Relaxed structures from a DFT study of these cases:
- the reaction SiMe3(NHSiMe3) → hmds* + H* (by N-H scission, opening one of the surface's Si-N bonds; SiMe3(NHSiMe3) = hexamethyldisilazane) on amorphous Si3N4 with 4.3 NH2 and 4.3 NH per nm²
- the reaction N-H* + SiMe3(NHSiMe3) → N-SiMe3* + SiMe3(NH2) (SiMe3(NHSiMe3) = hexamethyldisilazane) on amorphous Si3N4 with 4.3 NH2 and 4.3 NH per nm²
- hexamethyldisilazane adsorbed on amorphous Si3N4 with 4.3 NH2 and 4.3 NH per nm²

They can include metastable forms and reference structures, such as a clean host or a free molecule. Learned potentials proposed many of the starting structures, and made any amorphous part.

A slab (C3H36N46Si32), relaxed in r2SCAN+rVV10 with the first 39 atoms held:
117
Lattice="10.7284 0 0 0.5929 10.8538 0 0 0 32.5" pbc="T T F"
H 2.188 4.547 6
H 5.754 2.33 6.18
H 10.494 4.26 6.169
H 3.997 7.335 6.398
H 6.981 8.052 6.418
H 3.483 2.948 6.589
H 6.258 10.457 6.727
H 5.228 4.858 6.786
Si 1.007 4.578 6.898
H 1.956 8.568 7.009
H 10.335 1.802 7.178
N 3.734 6.919 7.282
Si 5.192 1.868 7.478
N 3.711 2.662 7.536
N 8.811 6.255 7.483
H 2.967 10.382 7.474
N 5.474 0.144 7.553
H 8.732 0.884 7.606
H 11.187 8.916 7.608
N 0.959 6.191 7.706
Si 7.428 7.49 7.714
N 8.138 0.096 7.828
Si 4.791 5.75 7.882
Si 2.231 7.385 7.867
N 10.335 8.554 8.019
N 1.193 3.546 8.276
Si 10.277 6.88 8.401
N 3.258 10.443 8.433
Si 10.619 2.415 8.501
N 6.178 6.616 8.522
Si 6.696 0.455 8.708
N 6.376 2.136 8.84
Si 2.89 3.427 8.774
Si 9.291 9.658 8.783
Si 8.696 4.95 8.914
N 7.897 8.588 8.904
N 9.094 3.269 8.985
N 3.942 4.813 9.137
N 2.371 7.853 9.543
Si 2.261 0.795 9.616
N 0.539 1.135 9.56
Si 3.486 9.26 9.627
Si 7.497 3.029 9.837
N 9.797 5.969 9.783
N 7.275 4.74 9.892
N 3.073 2.263 10.003
N 4.98 8.624 9.997
Si 6.639 8.918 10.039
Si 6.424 6.199 10.215
N 7.102 10.531 10.346
N 9.646 10.519 10.317
Si 3.918 5.092 10.825
N 3.431 10.558 10.805
Si 10.525 0.269 10.9
Si 1.965 7.063 11.103
N 7.036 7.589 11.098
N 5.013 6.28 11.247
N 2.294 5.338 11.279
Si 10.035 5.748 11.439
N 7.791 2.462 11.459
Si 8.425 10.339 11.512
Si 3.644 2.447 11.633
N 4.626 3.789 11.605
Si 4.704 7.941 11.612
N 0.967 9.684 11.616
N 10.52 4.113 11.786
N 11.11 7.052 11.758
N 3.038 7.988 12.143
N 4.742 1.272 12.25
N 10.48 1.363 12.266
Si 9.441 2.776 12.265
Si 4.386 10.703 12.256
Si 1.435 4.241 12.384
Si 10.639 8.575 12.426
N 8.96 8.863 12.376
Si 6.454 1.779 12.541
H 5.095 4.008 12.479
N 8.729 6.026 12.507
Si 7.92 7.51 12.541
N 2.213 2.692 12.598
N 5.27 9.274 12.581
Si 2.149 9.363 12.841
N 7.385 0.392 12.9
H 8.574 5.321 13.218
Si 1.262 1.372 13.257
N 2.96 10.823 13.313
H 5.769 9.116 13.45
H 7.865 10.68 13.728
N 6.219 2.898 13.815
N 9.069 3.262 13.898
N 0.866 8.802 13.873
N 1.329 4.892 13.989
H 1.202 5.894 14.046
N 7.036 7.631 14.035
H 6.983 3.468 14.145
H 9.865 3.724 14.333
H 6.402 6.871 14.25
H 8.681 2.562 14.517
H 5.49 2.74 14.494
H 2.063 4.604 14.62
H 0.96 8.156 14.643
H 7.624 7.794 14.842
N 0.805 1.594 14.884
H 10.569 1.846 15.033
H 3.929 1.361 15.185
H 3.517 2.974 15.795
C 3.493 1.905 16.027
H 2.922 9.78 16.046
Si 1.741 1.309 16.311
C 2.391 10.36 16.804
H 4.12 1.733 16.906
H 1.382 9.949 16.889
H 0.916 3.36 17.444
C 0.932 2.294 17.683
H 10.628 1.972 17.84
H 2.899 10.223 17.762
H 1.458 2.168 18.632

A slab (H28N46Si31), relaxed in r2SCAN+rVV10 with the first 39 atoms held:
105
Lattice="10.7284 0 0 0.5929 10.8538 0 0 0 32.5" pbc="T T F"
H 2.188 4.547 6
H 5.754 2.33 6.18
H 10.494 4.261 6.169
H 3.997 7.335 6.398
H 6.981 8.052 6.418
H 3.483 2.948 6.589
H 6.258 10.457 6.727
H 5.228 4.859 6.786
Si 1.007 4.577 6.898
H 1.956 8.568 7.009
H 10.335 1.802 7.179
N 3.734 6.919 7.282
Si 5.192 1.868 7.478
N 3.711 2.662 7.536
N 8.811 6.255 7.483
H 2.967 10.382 7.474
N 5.474 0.144 7.553
H 8.732 0.884 7.606
H 11.187 8.916 7.608
N 0.959 6.191 7.706
Si 7.428 7.49 7.714
N 8.138 0.096 7.828
Si 4.791 5.75 7.882
Si 2.231 7.385 7.867
N 10.335 8.554 8.019
N 1.193 3.546 8.275
Si 10.277 6.88 8.401
N 3.258 10.443 8.433
Si 10.619 2.415 8.501
N 6.178 6.616 8.522
Si 6.697 0.455 8.707
N 6.376 2.136 8.839
Si 2.889 3.427 8.774
Si 9.291 9.658 8.783
Si 8.696 4.95 8.914
N 7.897 8.588 8.904
N 9.094 3.269 8.985
N 3.942 4.813 9.137
N 2.371 7.853 9.543
Si 2.26 0.794 9.617
N 0.539 1.138 9.563
Si 3.486 9.261 9.628
Si 7.497 3.029 9.837
N 9.803 5.956 9.785
N 7.273 4.74 9.89
N 3.076 2.26 9.997
N 4.979 8.625 10
Si 6.639 8.917 10.039
Si 6.425 6.199 10.216
N 7.1 10.531 10.344
N 9.644 10.521 10.315
Si 3.918 5.097 10.823
N 3.427 10.558 10.808
Si 10.522 0.27 10.898
Si 1.96 7.073 11.098
N 7.036 7.59 11.098
N 5.013 6.282 11.25
N 2.296 5.351 11.279
Si 10.041 5.744 11.449
N 7.788 2.46 11.458
Si 8.423 10.34 11.51
Si 3.649 2.447 11.622
N 4.628 3.791 11.597
Si 4.701 7.943 11.615
N 0.965 9.689 11.616
N 11.102 7.066 11.734
N 10.531 4.112 11.829
N 3.032 7.988 12.149
N 4.738 1.269 12.243
N 10.475 1.356 12.272
Si 9.435 2.778 12.277
Si 4.375 10.704 12.264
Si 1.461 4.265 12.397
Si 10.635 8.576 12.417
N 8.956 8.868 12.375
Si 6.448 1.777 12.538
H 5.093 4.013 12.472
N 8.72 6.019 12.501
Si 7.923 7.509 12.539
N 2.217 2.693 12.58
N 5.262 9.276 12.588
Si 2.139 9.363 12.844
N 7.383 0.393 12.9
Si 1.265 1.395 13.226
H 8.62 5.348 13.254
N 2.942 10.828 13.319
H 5.759 9.112 13.457
H 7.84 10.669 13.717
N 6.194 2.88 13.823
N 9.014 3.212 13.911
N 1.484 5.025 13.948
N 0.857 8.793 13.875
H 2.001 5.888 14.031
N 7.046 7.633 14.038
H 6.943 3.448 14.188
H 6.455 6.846 14.277
H 8.627 2.444 14.447
H 5.407 2.759 14.439
H 9.847 3.525 14.402
H 0.958 8.066 14.569
N 0.789 1.82 14.836
H 1.614 4.432 14.754
H 7.639 7.837 14.833
H 10.709 1.306 15.162
H 1.535 1.664 15.504

A slab (C6H47N47Si33), relaxed in r2SCAN+rVV10 with the first 39 atoms held:
133
Lattice="10.7284 0 0 0.5929 10.8538 0 0 0 32.5" pbc="T T F"
H 2.188 4.547 6
H 5.754 2.33 6.18
H 10.494 4.26 6.169
H 3.997 7.335 6.398
H 6.981 8.052 6.418
H 3.483 2.948 6.589
H 6.258 10.457 6.727
H 5.228 4.858 6.786
Si 1.007 4.578 6.898
H 1.956 8.568 7.009
H 10.335 1.802 7.178
N 3.734 6.919 7.282
Si 5.192 1.868 7.478
N 3.711 2.662 7.536
N 8.811 6.255 7.483
H 2.967 10.382 7.474
N 5.474 0.144 7.553
H 8.732 0.884 7.606
H 11.187 8.916 7.608
N 0.959 6.191 7.706
Si 7.428 7.49 7.714
N 8.138 0.096 7.828
Si 4.791 5.75 7.882
Si 2.231 7.385 7.867
N 10.335 8.554 8.019
N 1.193 3.546 8.275
Si 10.277 6.88 8.401
N 3.258 10.443 8.433
Si 10.619 2.415 8.501
N 6.178 6.616 8.522
Si 6.696 0.455 8.708
N 6.376 2.136 8.839
Si 2.89 3.427 8.774
Si 9.291 9.658 8.783
Si 8.696 4.95 8.914
N 7.897 8.588 8.904
N 9.094 3.269 8.985
N 3.942 4.813 9.137
N 2.371 7.853 9.543
Si 2.206 0.801 9.603
N 0.504 1.122 9.613
Si 3.443 9.273 9.639
Si 7.499 3.032 9.831
N 9.803 5.963 9.776
N 7.264 4.744 9.878
N 3.065 2.251 9.981
N 4.964 8.705 9.989
Si 6.623 8.939 9.996
Si 6.391 6.192 10.206
N 7.159 10.535 10.322
N 9.774 10.381 10.368
Si 3.903 5.103 10.819
N 3.252 10.551 10.83
Si 10.6 0.162 11.08
Si 1.984 7.127 11.14
N 6.902 7.632 11.111
N 4.974 6.3 11.211
N 2.305 5.393 11.313
N 7.802 2.446 11.439
Si 10.042 5.739 11.428
Si 8.457 10.276 11.484
Si 3.665 2.465 11.585
N 4.661 3.799 11.562
Si 4.775 7.976 11.611
N 11.111 7.07 11.73
N 10.533 4.109 11.797
N 4.737 1.246 12.146
N 3.072 8.063 12.154
Si 4.299 10.73 12.245
N 10.523 1.383 12.319
Si 9.449 2.781 12.257
N 8.843 8.803 12.293
N 0.835 9.651 12.293
Si 1.449 4.3 12.392
N 8.654 5.969 12.404
Si 6.444 1.739 12.489
H 5.083 4.022 12.459
Si 7.843 7.45 12.523
N 2.262 2.762 12.565
Si 10.46 8.387 12.615
N 5.212 9.316 12.667
N 7.308 0.305 12.84
H 6.175 9.61 12.807
H 8.594 5.308 13.174
Si 2.278 9.304 13.206
Si 1.323 1.482 13.256
N 2.378 0.074 13.351
N 6.192 2.798 13.805
H 8.134 10.833 13.765
N 9.003 3.22 13.884
N 1.326 5.097 13.928
H 4.511 6.458 13.855
H 1.957 5.875 14.063
N 7.122 7.419 14.074
H 6.918 3.403 14.156
N 10.364 7.841 14.264
H 6.416 8.092 14.336
H 10.345 10.843 14.334
H 8.606 2.457 14.423
H 5.408 2.668 14.422
H 9.839 3.513 14.383
H 6.844 6.51 14.411
H 10.811 6.937 14.395
H 9.412 7.783 14.612
H 1.339 4.486 14.735
N 0.906 2.087 14.822
N 2.134 8.676 14.829
C 4.245 6.428 14.909
H 3.584 5.573 15.06
H 5.147 9.779 15.151
H 0.217 1.562 15.342
H 9.253 9.894 15.338
C 10.202 10.437 15.337
H 1.725 2.179 15.413
H 5.144 6.209 15.494
Si 3.501 7.972 15.694
Si 0.83 9.247 15.933
H 9.498 0.415 16.041
C 4.851 9.229 16.045
H 5.735 8.743 16.47
H 1.731 0.301 16.625
H 10.975 6.932 16.762
H 4.497 9.959 16.775
H 9.666 8.078 16.994
C 10.752 7.959 17.053
C 1.745 10.395 17.156
H 2.39 6.361 17.259
C 3.053 7.222 17.362
H 0.414 0.057 17.779
H 4.002 6.847 17.761
H 2.432 9.892 17.835
H 2.628 7.885 18.11
H 11.043 8.083 18.098
